Relaxed point defects in TiCaAg2O4 (C2/c)

Each is one defect in a periodic cell, named by the atoms that it adds and removes. Nearby atoms may have rearranged, and its site needn't be the most stable one. Unless it was free, the lattice is the bulk crystal's, which may come from another functional.

Ag in place of one Ti atom (Ag21Ca10O40Ti9, charge -2, atomic moments summing to 0.9 μB), relaxed in r2SCAN:
80
Lattice="-7.9508 -3.291 5.2393 3.4537 -3.291 10.5717 -6.4518 9.8729 -0.0311" pbc="T T T"
Ag -3.646 2.497 1.219
Ca -6.826 7.502 1.29
Ag -3.586 5.736 1.377
O -1.735 2.446 1.802
O -1.703 -0.705 2.188
O -6.328 3.956 3.215
O -6.312 1.101 3.516
O -6.324 7.606 3.547
Ag -10.809 7.4 3.832
Ca -1.113 2.401 3.94
Ti -7.557 2.467 3.917
Ag -4.362 4.149 3.852
Ca -7.61 5.75 3.929
Ti -1.081 -0.826 4.028
Ag -4.34 0.823 4.055
O -8.814 1.098 4.277
O -2.372 4.371 4.334
O -8.848 7.608 4.402
O -8.843 3.93 4.637
O -2.397 0.621 4.74
O -13.456 5.88 5.655
O -7.055 2.678 5.828
O -6.962 -0.857 6.039
O -0.682 -0.716 6.035
O -7.092 5.511 6.181
Ag -11.555 5.708 6.384
Ag -8.331 -2.434 6.549
Ca -8.311 0.857 6.545
Ag -5.098 2.441 6.495
Ca -1.968 -2.473 6.626
Ag 1.32 -0.897 6.56
Ti -1.853 0.802 6.619
Ti -8.326 4.12 6.556
Ag -5.072 5.704 6.591
Ag -5.075 -0.797 6.689
O -3.114 2.206 6.991
O -9.604 5.464 6.974
O -3.071 5.881 7.138
O -9.576 2.654 7.257
O -3.148 -0.634 7.368
O -7.806 3.933 8.461
O -1.369 0.644 8.566
O -7.823 1.076 8.81
O -1.399 -2.205 8.861
O -7.79 -2.758 8.96
Ag -5.85 4.121 9.099
Ti -2.664 5.768 9.146
Ag 0.592 -2.433 9.161
Ti -2.623 -0.814 9.248
Ti -9.085 2.448 9.173
Ca -2.612 2.465 9.226
Ca -9.055 5.73 9.2
Ag -5.836 -2.444 9.302
Ag -5.835 0.855 9.283
Ag -12.288 4.116 9.253
O 2.552 -2.737 9.468
O -3.849 -2.214 9.64
O -3.876 4.337 9.604
O -10.314 3.933 9.854
O -3.885 0.66 9.953
O -8.543 2.653 11.068
O -2.14 -0.626 11.168
O -2.109 -4.373 11.444
O -8.551 -1.129 11.461
O -2.127 2.232 11.482
Ag -6.599 2.475 11.741
Ca -9.757 0.803 11.792
Ti -9.833 4.093 11.799
Ca -3.349 -2.455 11.866
Ag -6.568 -0.876 11.933
Ti -3.376 0.854 11.864
Ag -0.156 -4.153 12.032
O -4.611 -4.375 12.189
O -4.62 2.236 12.245
O -4.614 -0.632 12.565
O -9.29 3.922 13.672
O -9.309 1.029 13.983
Ag -7.357 -2.431 14.424
Ca -4.128 -4.161 14.474
Ag -7.343 0.832 14.524

Ca in place of one O atom (Ag20Ca11O39Ti10, charge +2), loosely relaxed in r2SCAN:
80
Lattice="-7.9508 -3.291 5.2393 3.4537 -3.291 10.5717 -6.4518 9.8729 -0.0311" pbc="T T T"
Ag -3.599 2.475 1.244
Ca -6.91 7.421 1.265
Ag -3.608 5.718 1.396
O -1.609 2.218 1.72
O -1.655 -0.611 2.032
O -6.356 3.915 3.188
O -6.335 1.099 3.529
O -6.359 7.652 3.494
Ag -4.316 4.08 3.779
Ag -10.829 7.465 3.841
Ti -1.132 -0.827 3.939
Ti -7.58 2.47 3.903
Ca -7.603 5.736 3.89
Ag -4.323 0.9 4.05
O -8.851 1.085 4.307
O -8.846 7.68 4.291
O -8.896 3.952 4.622
O -2.328 0.677 4.671
O -7.112 2.667 5.804
O -13.56 5.909 5.791
O -0.603 -0.67 5.877
O -7.081 -1.096 6.109
O -7.113 5.495 6.166
Ti -8.303 -2.46 6.541
Ag 1.278 -1.373 6.54
Ca -8.348 0.84 6.526
Ag -5.151 2.369 6.491
Ti -8.37 4.124 6.524
Ca -2.004 4.129 6.529
Ag -11.614 5.746 6.505
Ca -1.94 -2.433 6.578
Ag -5.099 -0.778 6.633
Ti -1.815 0.86 6.607
Ag -5.114 5.649 6.63
O -3.123 2.189 6.934
O -9.619 5.49 6.967
O -3.129 -0.602 7.298
O -9.579 2.62 7.273
O -3.15 5.954 7.263
O -7.794 -2.681 8.444
O -1.37 0.687 8.519
O -7.867 3.906 8.484
O -1.372 -2.145 8.83
Ag -6.165 0.846 8.835
Ag -5.836 -2.332 9.03
Ag -5.845 4.012 8.953
Ag -12.315 4.165 9.148
Ca -8.98 -0.888 9.198
Ti -2.685 -0.772 9.2
Ag 0.554 0.857 9.245
Ca -2.671 2.458 9.198
Ti -9.232 2.662 9.229
Ti -2.674 5.749 9.215
Ca -9.008 5.814 9.191
Ag 0.599 -2.396 9.324
O -10.192 1.058 9.473
O -3.868 -2.195 9.61
O -3.909 4.381 9.561
O 2.559 -2.652 9.94
O -10.36 3.982 9.864
O -3.877 0.632 9.961
O -8.555 2.593 11.074
O -2.113 -0.631 11.192
O -2.106 -4.368 11.483
O -8.486 -1.004 11.493
O -2.161 2.243 11.468
Ag -6.563 3.49 11.628
Ag -6.499 -2.036 11.81
Ca -6.495 0.691 11.796
Ti -3.323 0.819 11.796
Ca -3.37 -2.436 11.854
Ti -9.804 4.121 11.903
Ag -0.189 -3.746 12.034
O -4.631 -4.419 12.22
O -4.791 2.161 12.195
O -4.773 -0.656 12.526
O -9.321 3.948 13.742
O -9.345 1.097 14.025
Ca -4.158 -4.121 14.475
Ag -7.443 0.863 14.741

Ca in place of one O atom (Ag20Ca11O39Ti10, charge +4), loosely relaxed in r2SCAN:
80
Lattice="-7.9508 -3.291 5.2393 3.4537 -3.291 10.5717 -6.4518 9.8729 -0.0311" pbc="T T T"
Ti -0.528 0.854 1.007
Ag -3.69 2.442 1.159
Ca -6.776 7.462 1.326
Ag -3.661 5.692 1.362
O -1.694 2.208 1.657
O -1.374 -0.459 2.189
O -6.374 3.888 3.135
O -6.317 1.137 3.524
O -6.097 7.875 3.6
Ag -4.403 3.898 3.721
Ag -10.786 7.388 3.655
Ti -7.63 2.454 3.9
Ca -1.311 2.5 3.899
Ag -4.334 0.861 4.011
Ca -7.468 5.682 3.962
Ti -1.206 -0.973 4.094
O -8.846 1.056 4.264
O -2.492 4.412 4.294
O -8.808 7.53 4.29
Ag -4.498 6.501 4.429
O -2.353 0.577 4.618
O -8.864 3.977 4.62
O -13.575 5.992 5.71
O -7.146 2.664 5.82
O -0.678 -0.716 5.917
Ag -11.499 5.792 5.918
O -0.674 2.183 6.126
O -7.142 -1.145 6.231
O -7.205 5.511 6.279
Ag 1.303 -0.878 6.544
Ca -8.385 0.845 6.524
Ag -5.179 2.434 6.451
Ti -8.443 4.084 6.54
Ca -1.936 4.131 6.524
Ca -2.093 -2.503 6.63
Ti -1.936 0.823 6.588
Ag -5.188 -0.863 6.757
O -3.178 2.188 6.911
Ag -5.231 5.702 6.9
O -9.766 5.454 7.115
O -9.66 2.647 7.239
O -3.22 -0.62 7.297
O -3.18 5.952 7.251
O -7.787 3.808 8.428
O -1.418 0.655 8.491
Ca -11.516 5.678 8.725
O -1.337 -2.1 8.752
O -7.934 1.052 8.785
Ag -5.831 4.03 9.105
Ag 0.634 -2.23 9.169
Ti -2.618 -0.803 9.187
Ag 0.555 0.835 9.155
Ag -5.913 1.171 9.181
Ti -9.117 2.487 9.16
Ca -2.688 2.455 9.201
Ca -8.504 5.725 9.326
O -3.806 -2.425 9.505
O -3.892 4.406 9.634
Ag -5.708 -1.418 9.673
O 2.547 -2.55 9.792
O -10.288 4.104 9.82
O -3.992 0.641 9.885
O -2.2 -0.627 11.073
O -8.628 2.653 11.063
O -2.191 2.2 11.452
O -2.027 -4.366 11.601
Ca -3.37 -2.436 11.832
Ti -3.485 0.859 11.825
Ag -6.663 2.453 11.759
Ti -9.819 4.149 11.79
Ag -0.021 -3.955 12.15
Ag -6.735 -0.825 12.084
O -4.631 -4.361 12.18
O -4.666 2.259 12.276
O -4.723 -0.65 12.533
O -9.32 3.907 13.699
O -9.34 1.054 13.993
Ca -4.005 -4.092 14.44
Ag -7.333 0.796 14.419
Ti -10.553 2.423 14.367

Ca in place of one O atom (Ag20Ca11O39Ti10, charge +3, atomic moments summing to 0.6 μB), loosely relaxed in r2SCAN:
80
Lattice="-7.9508 -3.291 5.2393 3.4537 -3.291 10.5717 -6.4518 9.8729 -0.0311" pbc="T T T"
Ti -0.496 0.863 1.022
Ag -3.678 2.423 1.184
Ca -6.788 7.46 1.32
Ag -3.657 5.711 1.385
O -1.676 2.2 1.681
O -1.378 -0.47 2.18
O -6.356 3.909 3.171
O -6.31 1.14 3.517
O -6.168 7.776 3.607
Ag -4.373 3.894 3.733
Ag -10.799 7.418 3.66
Ti -7.608 2.465 3.905
Ca -1.2 2.473 3.924
Ag -4.322 0.881 4.011
Ca -7.491 5.709 3.957
Ti -1.193 -0.954 4.089
O -8.845 1.071 4.253
O -2.449 4.388 4.285
O -8.832 7.569 4.301
Ag -4.488 6.517 4.402
O -2.344 0.598 4.623
O -8.863 3.982 4.63
O -13.565 5.99 5.716
O -7.149 2.665 5.833
O -0.688 -0.707 5.922
Ag -11.479 5.795 5.891
O -7.145 -1.106 6.143
O -0.699 2.211 6.187
O -7.2 5.52 6.272
Ag 1.304 -0.838 6.508
Ca -8.407 0.848 6.515
Ag -5.191 2.411 6.475
Ti -8.432 4.094 6.543
Ca -1.978 4.127 6.527
Ca -2.076 -2.483 6.636
Ti -1.927 0.832 6.611
Ag -5.196 -0.865 6.746
O -3.2 2.184 6.947
Ag -5.232 5.718 6.896
O -9.751 5.472 7.117
O -9.657 2.661 7.246
O -3.228 -0.622 7.308
O -3.188 5.961 7.258
O -7.786 3.828 8.432
O -1.416 0.653 8.495
Ca -11.47 5.693 8.713
O -1.337 -2.088 8.762
O -7.894 1.087 8.766
Ag 0.56 0.846 9.123
Ag -5.818 3.986 9.094
Ag 0.637 -2.203 9.169
Ti -2.687 -0.825 9.206
Ag -5.88 1.042 9.223
Ca -2.652 2.45 9.217
Ti -9.091 2.478 9.164
Ca -8.485 5.746 9.339
O -3.816 -2.381 9.525
Ag -6.08 -1.68 9.452
O -3.884 4.398 9.627
O 2.544 -2.554 9.811
O -10.284 4.1 9.829
O -3.952 0.641 9.911
O -2.185 -0.637 11.102
O -8.628 2.644 11.073
O -2.177 2.211 11.471
O -2.035 -4.358 11.607
Ca -3.419 -2.425 11.82
Ti -3.463 0.847 11.837
Ag -6.659 2.435 11.758
Ti -9.822 4.154 11.786
Ag -6.691 -0.812 12.014
O -4.639 -4.367 12.174
Ag -0.026 -3.945 12.158
O -4.66 2.255 12.271
O -4.694 -0.622 12.552
O -9.326 3.912 13.701
O -9.334 1.068 13.99
Ca -4.022 -4.082 14.419
Ag -7.321 0.789 14.393
Ti -10.554 2.426 14.372

Ca in place of one Ti atom (Ag20Ca11O40Ti9, charge -2), relaxed in r2SCAN:
80
Lattice="-7.9508 -3.291 5.2393 3.4537 -3.291 10.5717 -6.4518 9.8729 -0.0311" pbc="T T T"
Ag -3.666 2.557 1.243
Ca -0.376 0.809 1.314
Ca -6.819 7.422 1.287
Ag -3.585 5.728 1.37
O -1.763 2.498 1.817
O -1.741 -0.834 2.192
O -6.341 3.966 3.204
O -6.299 1.135 3.478
O -6.326 7.611 3.549
Ti -7.558 2.472 3.914
Ag -4.383 4.17 3.853
Ca -7.621 5.748 3.929
Ag -10.803 7.383 3.865
Ti -1.122 -0.844 3.986
Ag -4.334 0.848 4.027
Ca -1.182 2.443 3.954
O -8.801 1.098 4.267
O -2.4 4.413 4.347
O -8.846 7.598 4.448
O -8.846 3.934 4.641
O -2.401 0.611 4.728
O -13.409 5.756 5.652
O -7.053 2.685 5.822
O -6.933 -0.797 6.04
O -0.652 -0.69 5.99
O -7.07 5.501 6.173
Ag -11.517 5.656 6.402
Ca -8.318 0.87 6.548
Ag -5.1 2.433 6.489
Ca -1.886 -2.468 6.647
Ag 1.325 -0.883 6.557
Ti -1.845 0.798 6.608
Ti -8.316 4.12 6.558
Ag -5.066 5.706 6.609
Ag -5.044 -0.737 6.661
O -3.112 2.196 6.977
O -9.563 5.49 6.98
O -3.087 5.898 7.186
O -9.579 2.681 7.264
O -3.114 -0.648 7.352
O -7.804 3.943 8.471
O -1.361 0.64 8.556
O -7.855 -2.713 8.79
O -7.843 1.091 8.83
O -1.368 -2.204 8.892
Ag -5.847 4.125 9.101
Ag -5.878 -2.432 9.216
Ag 0.64 -2.423 9.247
Ti -2.623 -0.822 9.24
Ti -9.093 2.468 9.177
Ca -2.608 2.454 9.211
Ca -9.054 5.738 9.208
Ti -2.626 5.746 9.191
Ag -5.848 0.851 9.278
Ag -12.292 4.126 9.263
O 2.622 -2.698 9.645
O -3.874 -2.211 9.609
O -3.872 4.337 9.598
O -3.888 0.654 9.932
O -10.321 3.952 9.869
O -8.561 2.663 11.082
O -2.161 -0.64 11.162
O -8.56 -1.115 11.45
O -2.139 -4.363 11.457
O -2.126 2.2 11.465
Ag -6.614 2.464 11.746
Ca -3.392 -2.454 11.844
Ca -9.787 0.816 11.791
Ti -9.844 4.092 11.815
Ag -6.582 -0.864 11.925
Ti -3.387 0.835 11.854
Ag -0.184 -4.216 12.023
O -4.626 -4.38 12.219
O -4.634 2.215 12.241
O -4.629 -0.633 12.558
O -9.277 3.91 13.686
O -9.301 1.012 13.956
Ag -7.346 -2.442 14.417
Ca -4.047 -4.124 14.474
Ag -7.337 0.821 14.507

Ca in place of one Ti atom (Ag20Ca11O40Ti9, charge -1, atomic moments summing to 1 μB), relaxed in r2SCAN:
80
Lattice="-7.9508 -3.291 5.2393 3.4537 -3.291 10.5717 -6.4518 9.8729 -0.0311" pbc="T T T"
Ag -3.662 2.58 1.232
Ca -0.377 0.796 1.309
Ca -6.816 7.417 1.289
Ag -3.584 5.725 1.37
O -1.763 2.503 1.79
O -1.749 -0.832 2.193
O -6.336 3.96 3.204
O -6.294 1.128 3.489
O -6.333 7.612 3.561
Ag -4.379 4.176 3.843
Ti -7.56 2.476 3.915
Ca -7.621 5.742 3.929
Ag -10.806 7.387 3.858
Ti -1.119 -0.843 3.987
Ag -4.339 0.857 4.046
Ca -1.177 2.446 3.951
Ag -4.344 7.411 4.023
O -8.803 1.097 4.264
O -2.399 4.408 4.336
O -8.862 7.596 4.442
O -8.845 3.932 4.64
O -2.407 0.612 4.719
O -13.406 5.755 5.656
O -7.048 2.691 5.82
O -0.655 -0.684 5.986
O -6.924 -0.792 6.06
O -7.066 5.501 6.174
Ag -11.513 5.647 6.391
Ca -8.315 0.893 6.548
Ag -5.095 2.451 6.486
Ca -1.88 -2.47 6.646
Ag 1.321 -0.88 6.562
Ag -5.037 -0.729 6.647
Ti -1.84 0.805 6.605
Ti -8.314 4.123 6.561
Ag -5.066 5.708 6.622
O -3.113 2.195 6.972
O -9.564 5.492 6.977
O -3.083 5.901 7.19
O -3.122 -0.648 7.347
O -9.583 2.685 7.266
O -7.803 3.94 8.472
O -1.361 0.634 8.551
O -7.851 -2.714 8.783
O -7.837 1.089 8.831
O -1.365 -2.203 8.895
Ag -5.848 4.13 9.105
Ag -5.873 -2.442 9.196
Ti -2.623 -0.824 9.239
Ti -9.091 2.47 9.179
Ca -2.612 2.452 9.212
Ca -9.055 5.735 9.208
Ti -2.624 5.738 9.193
Ag 0.635 -2.429 9.264
Ag -5.845 0.859 9.278
O 2.616 -2.701 9.643
O -3.879 -2.211 9.606
O -3.873 4.336 9.601
O -3.89 0.645 9.933
O -10.323 3.949 9.872
O -8.559 2.665 11.083
O -2.154 -0.642 11.161
O -8.555 -1.115 11.444
O -2.137 -4.362 11.466
O -2.124 2.195 11.469
Ag -6.614 2.45 11.741
Ca -3.395 -2.455 11.848
Ca -9.785 0.817 11.789
Ti -9.847 4.088 11.816
Ag -6.576 -0.872 11.916
Ti -3.392 0.835 11.855
Ag -0.196 -4.234 12.057
O -4.628 -4.382 12.215
O -4.636 2.213 12.239
O -4.628 -0.632 12.56
O -9.275 3.914 13.699
O -9.299 1.01 13.962
Ag -7.349 -2.424 14.412
Ca -4.06 -4.125 14.472
Ag -7.338 0.808 14.514

Ti in place of one O atom (Ag20Ca10O39Ti11, charge +2), loosely relaxed in r2SCAN:
80
Lattice="-7.9508 -3.291 5.2393 3.4537 -3.291 10.5717 -6.4518 9.8729 -0.0311" pbc="T T T"
Ag -3.583 2.444 1.141
Ca -6.918 7.419 1.267
O -1.615 2.207 1.55
Ag -3.704 5.629 1.533
O -1.663 -0.63 2.07
O -6.354 3.88 3.224
O -6.331 7.721 3.52
O -6.4 1.036 3.6
Ca -1.755 2.272 3.767
Ti -7.551 2.497 3.911
Ca -7.48 5.757 3.92
Ag -10.828 7.469 3.904
Ti -1.129 -0.844 3.969
Ag -4.39 7.261 4.027
Ag -4.474 0.728 4.141
Ag -4.21 4.236 4.077
O -8.881 1.144 4.35
O -8.814 7.629 4.339
O -8.853 4.022 4.604
O -2.528 0.492 4.774
O -13.534 5.908 5.849
O -0.642 -0.588 5.908
O -7.119 2.693 5.86
O -7.077 -1.112 6.144
O -7.104 5.492 6.188
Ag -5.11 2.5 6.444
Ti -8.37 4.16 6.431
Ag 1.308 -0.823 6.526
Ag -11.571 5.715 6.494
Ti -8.286 -2.481 6.594
Ca -1.844 -2.485 6.622
Ca -8.274 0.838 6.554
Ca -2.304 4.144 6.625
Ag -5.092 5.697 6.586
Ag -5.122 -0.94 6.655
Ti -2.094 0.604 6.678
O -9.593 5.509 7.02
O -3.116 2.117 7.071
O -9.669 2.691 7.122
O -3.183 -0.731 7.337
O -3.171 6.058 7.335
O -1.311 0.608 8.431
O -7.958 -2.537 8.535
O -7.932 3.842 8.539
O -8.6 0.962 8.813
O -1.34 -2.206 8.864
Ag -5.562 0.904 8.878
Ti -9.365 2.773 8.944
Ag -5.835 3.818 9.116
Ag -5.956 -2.196 9.214
Ca -9.04 5.816 9.239
Ag 0.636 -2.479 9.32
Ca -2.394 2.445 9.303
Ti -2.632 5.757 9.269
Ti -2.602 -0.848 9.385
O -3.815 4.327 9.545
O -3.879 -2.176 9.681
O 2.569 -2.719 9.986
O -3.672 0.662 9.97
O -10.347 4.001 9.953
Ti -7.711 0.884 10.359
O -8.562 2.384 11.034
O -8.479 -0.587 11.078
O -2.09 -0.711 11.23
O -2.106 -4.446 11.495
O -2.184 2.229 11.562
Ca -3.316 -2.468 11.933
Ag -6.572 -1.111 11.945
Ti -3.431 0.826 11.906
Ti -9.915 4.189 11.947
Ag -0.15 -4.101 11.998
Ag -6.608 2.864 11.973
O -4.65 -4.329 12.272
O -4.663 2.191 12.3
O -4.636 -0.7 12.566
O -9.333 4.005 13.781
O -9.3 1.148 13.955
Ag -7.348 -2.473 14.376
Ca -4.283 -4.114 14.541
Ag -7.329 0.964 14.472

Ti in place of one O atom (Ag20Ca10O39Ti11, charge +4), loosely relaxed in r2SCAN:
80
Lattice="-7.9508 -3.291 5.2393 3.4537 -3.291 10.5717 -6.4518 9.8729 -0.0311" pbc="T T T"
Ag -3.505 2.364 1.031
Ca -6.915 7.422 1.268
Ag -3.686 5.696 1.481
O -1.582 2.202 1.558
O -1.668 -0.625 2.074
O -6.404 3.916 3.241
Ag -4.348 3.432 3.415
O -6.334 7.716 3.517
O -6.396 1.067 3.632
Ca -1.59 2.129 3.777
Ca -7.454 5.771 3.924
Ag -10.844 7.453 3.917
Ti -1.163 -0.883 3.962
Ti -7.615 2.491 3.955
Ag -4.485 0.682 4.16
O -8.825 7.607 4.338
O -8.895 1.16 4.405
O -8.848 4.038 4.612
O -2.552 0.465 4.771
O -13.515 5.9 5.839
O -0.658 -0.565 5.899
O -7.115 2.696 5.882
O -7.073 -1.103 6.151
O -7.065 5.505 6.183
Ti -8.355 4.192 6.421
Ag 1.298 -0.786 6.53
Ag -5.149 2.407 6.52
Ag -11.555 5.719 6.511
Ti -8.238 -2.51 6.578
Ca -1.832 -2.474 6.623
Ca -8.272 0.847 6.643
Ag -5.124 -0.94 6.677
Ti -2.103 0.595 6.685
Ca -2.27 4.155 6.662
Ag -5.145 5.807 6.769
O -3.126 2.144 7.015
O -9.569 5.525 7.027
O -9.671 2.737 7.142
O -3.182 6.045 7.314
O -3.186 -0.729 7.354
O -1.314 0.631 8.425
O -7.894 -2.601 8.51
O -7.878 3.922 8.531
O -1.315 -2.184 8.86
O -8.912 0.998 8.932
Ti -9.288 2.895 8.938
Ag -5.611 0.82 8.978
Ag -5.796 3.769 9.138
Ag -5.909 -2.271 9.208
Ag -12.319 4.294 9.232
Ag 0.649 -2.499 9.307
Ca -2.391 2.453 9.313
Ti -2.636 5.76 9.269
Ca -9.046 5.873 9.25
Ti -2.564 -0.83 9.392
O -3.796 4.324 9.548
O -3.856 -2.138 9.703
O -10.396 3.987 9.931
O 2.576 -2.726 9.983
O -3.669 0.674 9.976
Ti -7.756 0.933 10.344
O -8.559 2.457 11.04
O -8.452 -0.558 11.08
O -2.032 -0.7 11.236
O -2.113 -4.439 11.492
O -2.175 2.217 11.598
Ag -6.552 -1.06 11.919
Ti -3.486 0.847 11.892
Ag -0.152 -4.111 11.997
Ca -3.303 -2.448 11.953
Ag -6.63 2.852 12.003
Ti -9.908 4.215 11.968
O -4.655 -4.315 12.278
O -4.683 2.207 12.291
O -4.63 -0.69 12.581
O -9.349 4.017 13.783
O -9.291 1.153 13.938
Ag -7.352 -2.441 14.369
Ag -7.325 0.982 14.471
Ca -4.299 -4.097 14.557

Ti in place of one O atom (Ag20Ca10O39Ti11, charge -2), loosely relaxed in r2SCAN:
80
Lattice="-7.9508 -3.291 5.2393 3.4537 -3.291 10.5717 -6.4518 9.8729 -0.0311" pbc="T T T"
O -6.164 9.082 0.682
Ti -0.817 1.049 1.05
Ag -3.744 2.515 1.258
O -1.784 2.482 1.723
Ti -5.718 9.003 2.459
O -0.47 0.493 2.934
O -6.976 7.799 3.035
O -6.337 3.943 3.18
O -6.372 1.129 3.475
Ag -4.37 4.296 3.809
Ag -4.413 1.019 3.883
Ti -7.643 2.489 3.865
Ca -7.541 5.762 3.897
Ti -1.733 -0.789 4.049
Ag -10.811 4.222 4.213
O -8.82 1.068 4.314
O -2.363 4.36 4.331
Ag -11.062 7.16 4.416
O -9.019 7.55 4.518
O -2.567 0.802 4.699
O -8.799 3.949 4.666
O -0.785 -0.616 5.673
O -7.006 2.624 5.787
O -6.932 5.487 6.046
O -7.318 -1.139 6.123
O -0.678 2.194 6.189
Ag -5.081 2.373 6.443
Ag -4.969 5.803 6.445
Ca -8.3 0.918 6.546
Ti -1.913 0.835 6.649
Ti -8.218 4.093 6.577
Ca -1.926 4.093 6.573
Ca -1.698 -2.464 6.651
Ag -11.792 3.015 6.839
Ag -5.221 -1.301 6.898
Ag -11.286 5.786 6.929
O -3.146 2.184 7.067
O -9.205 5.518 7.104
O -3.106 -0.647 7.319
O -9.544 2.683 7.271
O -3.093 5.917 7.269
O -1.298 0.675 8.487
O -7.704 3.825 8.473
O -1.268 -2.108 8.808
O -7.81 1.052 8.784
Ag -5.754 4.027 8.807
Ti -2.641 5.755 9.106
Ag 0.656 -2.285 9.218
Ca -9.001 -0.838 9.189
Ti -2.663 -0.809 9.193
Ag -5.832 0.746 9.245
Ti -9.079 2.466 9.163
Ag -5.74 -2.631 9.292
Ca -2.474 2.45 9.275
Ag -12.115 4.285 9.27
O -3.855 4.288 9.343
Ca -8.694 5.731 9.31
O -3.614 -2.279 9.645
O 2.569 -2.557 9.737
O -3.863 0.652 9.872
O -10.053 3.971 9.938
O -2.185 -0.577 11.177
O -8.575 2.529 11.167
Ag -6.581 -4.116 11.497
O -2.419 2.359 11.505
Ca -4.241 3.977 11.508
O -2.019 -4.366 11.609
Ag -6.537 -1.07 11.654
Ca -3.39 -2.473 11.845
Ti -9.685 4.15 11.835
Ti -3.39 0.825 11.87
Ag -6.772 2.07 11.889
Ag 0.09 -3.788 12.11
O -4.559 -4.442 12.27
O -4.828 2.003 12.353
O -4.67 -0.7 12.566
O -9.34 3.879 13.817
O -9.299 1.126 14.093
Ag -7.293 -2.452 14.286
Ca -4.016 -4.095 14.444

Ti in place of one O atom (Ag20Ca10O39Ti11, charge +3, atomic moments summing to 0.6 μB), loosely relaxed in r2SCAN:
80
Lattice="-7.9508 -3.291 5.2393 3.4537 -3.291 10.5717 -6.4518 9.8729 -0.0311" pbc="T T T"
Ag -3.575 2.428 1.16
Ca -6.903 7.413 1.273
Ag -3.688 5.662 1.494
O -1.612 2.204 1.577
O -1.669 -0.642 2.07
O -6.351 3.89 3.235
O -6.351 7.699 3.534
O -6.402 1.027 3.613
Ca -1.684 2.237 3.796
Ti -7.56 2.476 3.927
Ca -7.528 5.755 3.898
Ag -10.85 7.468 3.918
Ti -1.157 -0.856 3.964
Ag -4.408 7.363 4.042
Ag -4.476 0.717 4.134
Ag -4.346 4.225 4.072
O -8.835 7.627 4.348
O -8.888 1.148 4.364
O -8.855 4.01 4.605
O -2.537 0.485 4.768
O -13.531 5.904 5.845
O -0.654 -0.571 5.908
O -7.106 2.694 5.866
O -7.087 -1.12 6.138
O -7.067 5.484 6.154
Ti -8.357 4.17 6.415
Ag 1.302 -0.79 6.523
Ag -5.104 2.481 6.461
Ag -11.559 5.724 6.482
Ti -8.287 -2.492 6.591
Ca -1.799 -2.49 6.626
Ag -5.128 -0.983 6.642
Ca -8.265 0.833 6.58
Ca -2.219 4.147 6.641
Ag -5.098 5.712 6.648
Ti -2.116 0.573 6.681
O -3.095 2.138 7.027
O -9.572 5.521 6.997
O -9.668 2.708 7.116
O -3.195 -0.756 7.336
O -3.17 6.027 7.315
O -1.329 0.597 8.433
O -7.947 -2.564 8.534
O -7.916 3.894 8.525
Ag -5.544 0.859 8.837
O -8.689 0.997 8.84
O -1.347 -2.217 8.873
Ti -9.315 2.834 8.923
Ag -5.819 3.728 9.14
Ag -5.951 -2.237 9.211
Ca -9.093 5.841 9.232
Ag 0.623 -2.49 9.338
Ca -2.408 2.442 9.299
Ti -2.65 5.748 9.277
Ti -2.588 -0.848 9.398
O -3.815 4.325 9.558
O -3.891 -2.156 9.697
O -10.389 3.969 9.936
O 2.558 -2.727 9.989
O -3.675 0.661 9.975
Ti -7.66 0.952 10.316
O -8.396 -0.52 11.047
O -8.538 2.428 11.019
O -2.076 -0.712 11.237
O -2.116 -4.455 11.475
O -2.17 2.219 11.57
Ca -3.307 -2.473 11.941
Ag -6.542 -1.057 11.945
Ti -3.434 0.821 11.893
Ag -0.158 -4.1 11.986
Ag -6.615 2.878 12.024
Ti -9.911 4.192 11.951
O -4.657 -4.335 12.264
O -4.669 2.181 12.273
O -4.612 -0.698 12.579
O -9.348 4.003 13.773
O -9.299 1.143 13.963
Ag -7.357 -2.465 14.369
Ca -4.303 -4.12 14.538
Ag -7.332 0.953 14.48

Ti in place of one O atom (Ag20Ca10O39Ti11, charge +1, atomic moments summing to 0.8 μB), loosely relaxed in r2SCAN:
80
Lattice="-7.9508 -3.291 5.2393 3.4537 -3.291 10.5717 -6.4518 9.8729 -0.0311" pbc="T T T"
Ag -3.561 2.415 1.236
Ca -6.945 7.397 1.247
Ag -3.703 5.628 1.463
O -1.583 2.204 1.619
O -1.674 -0.632 2.075
O -6.321 3.857 3.244
O -6.382 7.696 3.498
O -6.388 1.01 3.609
Ca -1.59 2.305 3.845
Ti -1.175 -0.856 3.948
Ti -7.533 2.477 3.928
Ca -7.48 5.728 3.934
Ag -10.863 7.491 3.93
Ag -4.17 4.224 4.048
Ag -4.44 7.334 3.991
Ag -4.439 0.794 4.116
O -8.869 1.127 4.358
O -8.837 7.622 4.362
O -8.855 4.004 4.597
O -2.499 0.52 4.756
O -0.645 -0.58 5.902
O -7.118 2.689 5.86
O -13.545 5.891 5.853
O -7.076 -1.124 6.119
O -7.1 5.467 6.189
Ti -8.384 4.142 6.439
Ag 1.31 -0.785 6.51
Ag -5.11 2.488 6.491
Ag -11.575 5.715 6.471
Ti -8.265 -2.49 6.604
Ca -1.797 -2.503 6.624
Ag -5.115 -0.976 6.627
Ca -8.251 0.838 6.575
Ca -2.312 4.152 6.615
Ag -5.091 5.673 6.555
Ti -2.106 0.558 6.683
O -3.074 2.105 7.036
O -9.595 5.527 6.988
O -9.69 2.681 7.06
O -3.18 -0.775 7.331
O -3.204 6.058 7.344
O -1.315 0.591 8.438
O -7.915 -2.574 8.539
O -8.012 3.846 8.516
Ag -5.549 0.77 8.836
O -8.592 1.055 8.804
O -1.322 -2.215 8.855
Ti -9.469 2.806 8.916
Ag -5.925 -2.241 9.219
Ca -9.031 5.818 9.219
Ca -2.431 2.441 9.277
Ti -2.668 5.74 9.257
Ag 0.638 -2.469 9.351
Ti -2.573 -0.856 9.409
Ag -5.888 3.471 9.367
O -3.831 4.332 9.53
O -3.86 -2.182 9.692
O -10.433 4.093 9.896
O 2.56 -2.719 10.01
O -3.663 0.627 9.983
Ti -7.676 1.14 10.364
O -8.808 2.474 10.972
O -8.369 -0.376 11.086
O -2.05 -0.746 11.24
O -2.135 -4.44 11.473
O -2.175 2.229 11.521
Ca -3.322 -2.49 11.938
Ag -6.532 -0.946 11.934
Ti -3.401 0.812 11.926
Ti -9.914 4.17 11.914
Ag -0.165 -4.086 11.961
Ag -6.594 2.964 12.116
O -4.666 -4.338 12.264
O -4.604 2.129 12.34
O -4.603 -0.726 12.582
O -9.345 4.002 13.755
O -9.313 1.144 13.949
Ag -7.338 -2.457 14.354
Ag -7.323 0.983 14.43
Ca -4.291 -4.135 14.523
